Relaxed surfaces of Ca3Ti2O7 (Cmc21)

Miller indices refer to the conventional cell with roughly a = 19.4 Å, b = 5.4 Å, c = 5.5 Å. A slab's termination, or an adsorbate's site, needn't be the most stable one. Unless it was free, the lattice is the bulk crystal's, which may come from another functional.

A (110) slab (12 Ca, 28 O and 8 Ti atoms), relaxed in r2SCAN+rVV10:
48
Lattice="5.4289 0 0 0 10.0495 0 0 0 26.1491" pbc="T T F"
O 2.044 6.281 7.747
O 5.426 4.379 8.126
Ca 3.164 4.399 8.159
Ti 0.505 6.062 8.617
O 5.283 7.914 8.68
O 2.008 9.8 8.822
Ca 3.051 7.752 9.218
Ti 0.497 9.431 9.664
O 4.029 5.763 9.885
O 2.732 3.347 10.093
O 0.026 1.129 10.281
Ca 3.096 1.086 10.291
O 1.279 5.712 10.255
Ca 0.331 3.482 10.402
O 4.084 8.954 10.927
O 1.313 8.673 11.133
Ti 2.948 5.009 11.2
Ca 5.381 6.858 11.783
O 4.375 4.303 12.206
O 2.968 6.726 12.207
Ti 2.945 8.74 12.399
O 2.644 0.614 12.471
O 1.654 4.184 12.518
Ca 0.271 0.259 12.596
Ca 2.986 2.564 13.554
O 4.368 8.689 13.631
O 5.359 2.209 13.678
Ti 0.23 4.133 13.75
O 0.253 6.146 13.942
O 1.661 8.57 13.944
Ca 2.667 6.014 14.366
Ti 0.234 7.863 14.949
O 4.028 4.199 15.016
O 1.37 3.919 15.222
Ca 3.046 9.391 15.747
Ca 0.381 1.737 15.858
O 2.74 1.694 15.869
O 3.994 7.16 15.894
O 0.018 9.525 16.056
O 1.315 7.109 16.264
Ti 3.211 3.442 16.485
Ca 0.336 5.12 16.931
O 4.723 3.073 17.327
O 2.568 4.958 17.469
Ti 3.22 6.81 17.532
Ca 0.45 8.474 17.99
O 2.711 8.493 18.024
O 4.759 6.592 18.402

A (110) slab (18 Ca, 42 O and 12 Ti atoms), relaxed in r2SCAN+rVV10 with the first 36 atoms held:
72
Lattice="5.4289 0 0 0 10.0495 0 0 0 31.3414" pbc="T T F"
O 3 6.694 12.147
O 4.483 4.408 12.286
Ti 2.947 8.654 12.294
O 2.814 0.527 12.476
Ca 0.409 0.26 12.707
O 1.769 4.292 12.702
Ca 3.124 2.563 13.442
O 4.483 8.58 13.447
O 0.099 2.296 13.673
Ti 0.233 4.219 13.855
O 1.769 8.464 13.864
O 0.286 6.178 14.002
Ca 2.717 6.069 14.393
Ti 0.233 7.932 14.889
O 4.049 4.2 15.029
O 1.334 4.086 15.438
Ca 3.124 9.563 15.39
O 2.814 1.756 15.615
O 0.099 9.672 15.726
O 4.049 7.342 15.903
Ca 0.409 1.864 15.951
O 1.334 7.227 16.313
Ti 2.947 3.496 16.453
Ca 0.002 5.358 16.949
O 3 5.249 17.339
O 4.483 2.963 17.478
Ti 2.947 7.209 17.486
O 2.814 9.131 17.668
O 1.769 2.847 17.895
Ca 0.409 8.865 17.9
Ca 3.124 1.117 18.634
O 4.483 7.135 18.639
O 0.099 0.851 18.865
Ti 0.233 2.773 19.047
O 1.769 7.019 19.056
O 0.286 4.733 19.194
O 2.041 6.087 7.754
O 0.009 4.204 8.234
Ca 3.175 4.242 8.269
Ti 0.512 5.913 8.662
O 5.354 7.789 8.671
O 1.982 9.728 8.808
Ca 3.085 7.674 9.049
Ti 0.483 9.352 9.683
O 4.023 5.694 9.874
Ca 3.13 0.976 10.274
O 0.06 1.056 10.343
O 2.785 3.244 10.276
O 1.29 5.594 10.302
Ca 0.355 3.392 10.53
O 4.036 8.863 10.765
O 1.291 8.644 11.166
Ti 2.97 4.991 11.259
Ca 5.394 6.808 11.802
Ca 2.679 4.619 19.54
Ti 0.255 6.437 20.082
O 4.006 2.783 20.176
O 1.322 2.564 20.576
Ca 3.069 8.035 20.812
O 2.775 0.322 20.999
O 4.005 5.833 21.04
Ca 0.416 0.402 21.068
O 0.071 8.183 21.066
O 1.309 5.733 21.467
Ti 3.197 2.075 21.659
Ca 0.371 3.753 22.292
O 4.696 1.699 22.533
O 2.64 3.638 22.671
Ti 3.226 5.514 22.68
Ca 0.46 7.186 23.072
O 2.723 7.223 23.107
O 4.755 5.34 23.588
